Relaxed crystal structures

HfZr5C5 (Cm), relaxed in r2SCAN:
{"group": "Cm", "cell": {"a": 5.775, "b": 9.967, "c": 5.777, "beta": 109.75}, "sites": [["Hf", "2a", 0.2385, 0, 0.7621], ["Zr", "2a", 0.7631, 0, 0.2361], ["Zr", "4b", 0.2419, 0.1742, 0.2451], ["Zr", "4b", 0.7597, 0.1739, 0.7525], ["C", "2a", 0.0026, 0, -0.0023], ["C", "4b", -0.0007, 0.3325, -0.0026], ["C", "4b", 0.0027, 0.1652, 0.5003]]}

HfZr (Pmma), relaxed in r2SCAN:
{"group": "Pmma", "cell": {"a": 5.095, "b": 3.224, "c": 5.58}, "sites": [["Hf", "2e", 0.25, 0, 0.3344], ["Zr", "2f", 0.25, 0.5, 0.8316]]}
